Relaxed structures: F-43m GaP(100) on Cmcm NaAlF4(010)

4 cells of GaP(100) on 3 of NaAlF4(010), with [010] along [001]; the film is strained by −0.5% and −4.0% in the plane and +2.2% along its normal. The learned potential PET-MAD placed the film on the substrate, for up to three pairs of terminations. DFT then relaxed up to 6 Å on each side of the interface, with the rest of the substrate held and the rest of the film rigid, and the same atoms of each slab alone.

The interface (18 Al, 72 F, 28 Ga, 18 Na and 28 P atoms), relaxed in r2SCAN+rVV10:
164
Lattice="0 5.2148 0 -10.819 0 0 0 0 53.76" pbc="T T F"
F -7.214 0.036 7.105
F -3.608 0.036 7.105
F -0.001 0.036 7.105
F -7.213 2.583 7.115
F -3.607 2.583 7.115
F -0.001 2.583 7.115
Na -9.018 3.917 7.097
Na -5.412 3.917 7.097
Na -1.806 3.917 7.097
Al -7.213 1.304 8.32
Al -3.607 1.304 8.32
Al 0 1.304 8.32
F -9.017 1.302 8.414
F -5.41 1.302 8.414
F -1.804 1.302 8.414
F -7.215 2.602 9.626
F -3.609 2.602 9.626
F -0.002 2.602 9.626
F -7.213 5.211 9.618
F -3.607 5.211 9.618
F 0 5.211 9.618
F -9.016 3.912 10.828
F -5.409 3.912 10.828
F -1.803 3.912 10.828
Al -7.212 3.911 10.894
Al -3.606 3.911 10.894
Al 0.001 3.911 10.894
F -7.213 2.666 12.156
F -3.606 2.666 12.156
F 0 2.666 12.156
F -7.213 5.156 12.156
F -3.606 5.156 12.156
F 0 5.156 12.156
Na -9.016 1.304 12.51
Na -5.41 1.304 12.51
Na -1.803 1.304 12.51
Na -7.213 3.911 14.124
Na -3.606 3.911 14.124
Na 0 3.911 14.124
F -9.016 0.059 14.478
F -5.41 0.059 14.478
F -1.803 0.059 14.478
F -9.016 2.549 14.478
F -5.41 2.549 14.478
F -1.803 2.549 14.478
Al -9.016 1.304 15.742
Al -5.41 1.304 15.742
Al -1.803 1.304 15.742
F -7.213 1.304 15.805
F -3.606 1.304 15.805
F 0 1.304 15.805
F -9.016 0 17.009
F -5.41 0 17.009
F -1.803 0 17.009
F -9.016 2.607 17.009
F -5.41 2.607 17.009
F -1.803 2.607 17.009
F -7.213 3.911 18.212
F -3.606 3.911 18.212
F 0 3.911 18.212
Al -9.016 3.911 18.275
Al -5.41 3.911 18.275
Al -1.803 3.911 18.275
F -9.016 2.666 19.539
F -5.41 2.666 19.539
F -1.803 2.666 19.539
F -9.016 5.156 19.539
F -5.41 5.156 19.539
F -1.803 5.156 19.539
Na -7.213 1.304 19.892
Na -3.606 1.304 19.892
Na 0 1.304 19.892
Na -9.016 3.911 21.507
Na -5.41 3.911 21.507
Na -1.803 3.911 21.507
F -7.213 0.059 21.861
F -3.606 0.059 21.861
F 0 0.059 21.861
F -7.213 2.549 21.861
F -3.606 2.549 21.861
F 0 2.549 21.861
Al -10.813 1.321 23.132
Al -7.22 1.286 23.132
Al -3.607 1.304 23.118
F -1.791 1.226 23.216
F -9.017 1.305 23.163
F -5.423 1.382 23.216
F -0.011 2.775 24.259
F -7.206 5.048 24.261
F -3.492 2.618 24.357
F -3.72 5.205 24.357
F -10.726 0.16 24.559
F -7.308 2.447 24.555
F -5.416 3.661 25.565
Al -3.608 3.911 25.645
F -1.799 4.162 25.568
F -9.018 3.909 25.716
Al -7.204 3.92 25.68
Al -0.012 3.9 25.681
F -7.071 0.135 26.682
F -0.146 2.469 26.683
F -3.41 2.659 26.833
F -3.805 5.164 26.833
Na -1.885 1.11 27.002
Na -5.333 1.498 27.002
F -7.204 2.881 27.163
F -0.012 4.936 27.169
Na -9.011 1.312 27.282
Ga -6.437 3.804 29.278
Ga -0.755 4.028 29.26
P -2.385 0.217 29.737
P -4.812 2.393 29.738
P -7.866 0.178 29.791
P -10.153 2.435 29.789
Ga -3.598 3.913 31.143
Ga -6.319 1.293 31.227
Ga -0.879 1.319 31.225
Ga -9.01 3.913 31.262
P -10.37 0.004 32.634
P -7.649 2.607 32.634
P -2.255 2.626 32.587
P -4.943 5.198 32.586
Ga -9.01 1.306 34.004
Ga -3.6 1.306 33.977
Ga -6.295 3.918 33.998
Ga -0.906 3.908 33.999
P -7.656 0.003 35.378
P -2.247 0.003 35.378
P -10.361 2.61 35.378
P -4.952 2.61 35.378
Ga -6.304 1.306 36.766
Ga -0.894 1.306 36.766
Ga -9.009 3.914 36.766
Ga -3.599 3.914 36.766
P -10.361 0.003 38.155
P -4.952 0.003 38.155
P -7.656 2.61 38.155
P -2.247 2.61 38.155
Ga -9.009 1.306 39.543
Ga -3.599 1.306 39.543
Ga -6.304 3.914 39.543
Ga -0.894 3.914 39.543
P -7.656 0.003 40.931
P -2.247 0.003 40.931
P -10.361 2.61 40.931
P -4.952 2.61 40.931
Ga -6.303 1.307 42.326
Ga -0.894 1.307 42.326
Ga -9.008 3.914 42.312
Ga -3.599 3.914 42.312
P -7.661 2.618 43.7
P -2.251 2.618 43.7
P -10.359 5.204 43.695
P -4.95 5.204 43.695
Ga -9.016 1.308 45.096
Ga -3.607 1.308 45.096
Ga -6.305 3.914 45.116
Ga -0.896 3.914 45.116
P -7.463 0.212 46.573
P -2.053 0.212 46.573
P -10.561 2.401 46.578
P -5.152 2.401 46.578
Ga -9.007 3.909 46.735
Ga -3.597 3.909 46.735

The strained slab of F-43m GaP(100) alone (28 Ga and 28 P atoms), relaxed in r2SCAN+rVV10:
56
Lattice="0 5.2148 0 -10.819 0 0 0 0 30.24" pbc="T T F"
Ga -6.309 3.911 6.481
Ga -0.901 3.91 6.481
P -7.856 0.212 6.695
P -2.448 0.211 6.695
P -10.171 2.397 6.695
P -4.76 2.397 6.694
Ga -6.307 1.304 8.179
Ga -0.898 1.303 8.178
Ga -9.013 3.911 8.159
Ga -3.603 3.911 8.159
P -7.659 2.615 9.572
P -2.249 2.615 9.572
P -10.365 5.207 9.572
P -4.955 5.207 9.572
Ga -9.011 1.302 10.954
Ga -3.601 1.302 10.954
Ga -6.306 3.91 10.961
Ga -0.897 3.91 10.961
P -10.364 2.605 12.343
P -4.954 2.605 12.343
P -7.659 5.212 12.343
P -2.249 5.212 12.343
Ga -6.307 1.301 13.731
Ga -0.897 1.301 13.731
Ga -9.011 3.909 13.731
Ga -3.602 3.909 13.731
P -7.659 2.605 15.12
P -2.249 2.605 15.12
P -10.364 5.212 15.12
P -4.954 5.212 15.12
Ga -9.011 1.301 16.508
Ga -3.602 1.301 16.508
Ga -6.307 3.909 16.508
Ga -0.897 3.909 16.508
P -10.364 2.605 17.896
P -4.954 2.605 17.896
P -7.659 5.212 17.896
P -2.249 5.212 17.896
Ga -6.306 1.302 19.291
Ga -0.896 1.302 19.291
Ga -9.011 3.909 19.276
Ga -3.601 3.909 19.276
P -7.663 2.612 20.665
P -2.254 2.612 20.665
P -10.362 5.199 20.66
P -4.953 5.199 20.66
Ga -9.019 1.303 22.061
Ga -3.609 1.303 22.061
Ga -6.308 3.909 22.081
Ga -0.898 3.909 22.081
P -7.465 0.207 23.538
P -2.056 0.207 23.538
P -10.564 2.395 23.543
P -5.154 2.395 23.543
Ga -9.009 3.904 23.7
Ga -3.6 3.904 23.7

The interface (18 Al, 72 F, 28 Ga, 18 Na and 28 P atoms), relaxed in r2SCAN+rVV10:
164
Lattice="0 5.2148 0 -10.819 0 0 0 0 56" pbc="T T F"
F -7.214 0.036 6.643
F -3.608 0.036 6.643
F -0.001 0.036 6.643
Na -9.018 3.917 6.635
Na -5.412 3.917 6.635
Na -1.806 3.917 6.635
F -7.213 2.583 6.653
F -3.607 2.583 6.653
F -0.001 2.583 6.653
Al -7.213 1.304 7.858
Al -3.607 1.304 7.858
Al 0 1.304 7.858
F -9.017 1.302 7.952
F -5.41 1.302 7.952
F -1.804 1.302 7.952
F -7.215 2.602 9.164
F -3.609 2.602 9.164
F -0.002 2.602 9.164
F -7.213 5.211 9.156
F -3.607 5.211 9.156
F 0 5.211 9.156
F -9.016 3.912 10.366
Al -7.212 3.911 10.432
F -5.409 3.912 10.366
Al -3.606 3.911 10.432
F -1.803 3.912 10.366
Al 0.001 3.911 10.432
F -7.213 2.666 11.694
F -3.606 2.666 11.694
F 0 2.666 11.694
F -7.213 5.156 11.694
F -3.606 5.156 11.694
F 0 5.156 11.694
Na -9.016 1.304 12.048
Na -5.41 1.304 12.048
Na -1.803 1.304 12.048
Na -7.213 3.911 13.663
Na -3.606 3.911 13.663
Na 0 3.911 13.663
F -9.016 0.059 14.016
F -5.41 0.059 14.016
F -1.803 0.059 14.016
F -9.016 2.549 14.016
F -5.41 2.549 14.016
F -1.803 2.549 14.016
Al -9.016 1.304 15.28
F -7.213 1.304 15.343
Al -5.41 1.304 15.28
F -3.606 1.304 15.343
Al -1.803 1.304 15.28
F 0 1.304 15.343
F -9.016 0 16.547
F -5.41 0 16.547
F -1.803 0 16.547
F -9.016 2.607 16.547
F -5.41 2.607 16.547
F -1.803 2.607 16.547
F -7.213 3.911 17.75
F -3.606 3.911 17.75
F 0 3.911 17.75
Al -9.016 3.911 17.813
Al -5.41 3.911 17.813
Al -1.803 3.911 17.813
F -9.016 2.666 19.077
F -5.41 2.666 19.077
F -1.803 2.666 19.077
F -9.016 5.156 19.077
F -5.41 5.156 19.077
F -1.803 5.156 19.077
Na -7.213 1.304 19.431
Na -3.606 1.304 19.431
Na 0 1.304 19.431
Na -9.016 3.911 21.045
Na -5.41 3.911 21.045
Na -1.803 3.911 21.045
F -7.213 0.059 21.399
F -3.606 0.059 21.399
F 0 0.059 21.399
F -7.213 2.549 21.399
F -3.606 2.549 21.399
F 0 2.549 21.399
Al -10.818 1.307 22.662
F -9.016 1.304 22.723
Al -7.213 1.3 22.664
F -5.411 1.326 22.734
Al -3.607 1.301 22.66
F -1.801 1.286 22.731
F -10.799 0.017 23.948
F -0.002 2.623 23.933
F -7.203 5.178 23.91
F -3.634 5.192 23.91
F -7.243 2.571 23.972
F -3.572 2.584 23.952
F -5.407 3.842 25.133
F -1.803 3.967 25.133
F -9.013 3.915 25.17
Al -7.206 3.913 25.244
Al -3.607 3.913 25.226
Al 0 3.923 25.243
F -7.173 0.007 26.413
Na -9.018 1.331 26.438
Na -1.805 1.286 26.43
F -0.03 2.647 26.446
F -3.648 5.209 26.409
Na -5.399 1.377 26.546
F -7.22 2.685 26.502
F -3.564 2.674 26.469
F -10.813 5.185 26.464
P -8.731 0.578 29.506
P -3.401 0.638 29.474
Ga -10.273 0.073 31.043
Ga -8.174 2.115 31.026
Ga -2.792 2.106 31.038
Ga -4.865 0.078 31.061
P -1.075 1.138 32.339
P -6.482 1.142 32.356
P -9.278 3.644 32.392
P -3.868 3.649 32.403
Ga -7.83 4.958 33.709
Ga -2.416 4.96 33.711
Ga -10.574 2.362 33.833
Ga -5.163 2.365 33.843
P -9.185 1.037 35.15
P -3.772 1.037 35.153
P -6.522 3.688 35.172
P -1.109 3.685 35.169
Ga -7.858 2.368 36.547
Ga -2.449 2.368 36.547
Ga -10.563 4.975 36.547
Ga -5.153 4.975 36.547
P -6.506 1.064 37.935
P -1.096 1.064 37.935
P -9.21 3.671 37.935
P -3.801 3.671 37.935
Ga -10.563 2.368 39.323
Ga -5.153 2.368 39.323
Ga -7.858 4.975 39.323
Ga -2.449 4.975 39.323
P -9.21 1.064 40.712
P -3.801 1.064 40.712
P -6.506 3.671 40.712
P -1.096 3.671 40.712
Ga -7.858 2.368 42.1
Ga -2.449 2.368 42.1
Ga -10.563 4.975 42.1
Ga -5.153 4.975 42.1
P -6.503 1.066 43.494
P -1.093 1.066 43.494
P -9.209 3.672 43.465
P -3.799 3.672 43.465
Ga -10.539 2.383 44.866
Ga -5.129 2.383 44.866
Ga -7.877 4.964 44.864
Ga -2.467 4.964 44.864
P -9.205 1.067 46.289
P -3.796 1.067 46.289
P -6.5 3.678 46.256
P -1.091 3.678 46.256
Ga -5.458 0.068 47.603
Ga -0.048 0.068 47.603
Ga -7.535 2.066 47.595
Ga -2.125 2.066 47.595
P -6.503 1.067 49.304
P -1.094 1.067 49.304

The strained slab of F-43m GaP(100) alone (28 Ga and 28 P atoms), relaxed in r2SCAN+rVV10:
56
Lattice="0 5.2148 0 -10.819 0 0 0 0 33.6" pbc="T T F"
P -9.545 1.427 6.933
P -4.135 1.427 6.933
Ga -8.093 2.002 8.527
Ga -2.683 2.002 8.527
Ga -10.168 5.201 8.512
Ga -4.759 5.201 8.512
P -6.464 0.954 9.823
P -1.055 0.954 9.823
P -9.083 3.654 9.868
P -3.674 3.654 9.868
Ga -10.53 2.345 11.189
Ga -5.121 2.345 11.189
Ga -7.786 4.939 11.307
Ga -2.377 4.939 11.307
P -9.174 1.052 12.626
P -3.765 1.052 12.626
P -6.432 3.62 12.644
P -1.022 3.62 12.644
Ga -7.803 2.335 14.021
Ga -2.393 2.335 14.021
Ga -10.507 4.942 14.021
Ga -5.098 4.942 14.021
P -6.45 1.031 15.409
P -1.041 1.031 15.409
P -9.155 3.639 15.409
P -3.745 3.639 15.409
Ga -10.507 2.335 16.798
Ga -5.098 2.335 16.798
Ga -7.803 4.942 16.798
Ga -2.393 4.942 16.798
P -9.155 1.031 18.186
P -3.745 1.031 18.186
P -6.45 3.639 18.186
P -1.041 3.639 18.186
Ga -7.803 2.335 19.574
Ga -2.393 2.335 19.574
Ga -10.507 4.942 19.574
Ga -5.098 4.942 19.574
P -9.153 3.64 20.939
P -3.744 3.64 20.939
P -6.448 1.034 20.968
P -1.038 1.034 20.968
Ga -10.483 2.35 22.341
Ga -5.074 2.35 22.341
Ga -7.821 4.931 22.338
Ga -2.412 4.931 22.338
P -6.445 3.646 23.73
P -1.036 3.646 23.73
P -9.15 1.035 23.764
P -3.74 1.035 23.764
Ga -10.812 0.035 25.078
Ga -5.402 0.035 25.078
Ga -7.48 2.033 25.069
Ga -2.07 2.033 25.069
P -6.448 1.034 26.778
P -1.039 1.034 26.778
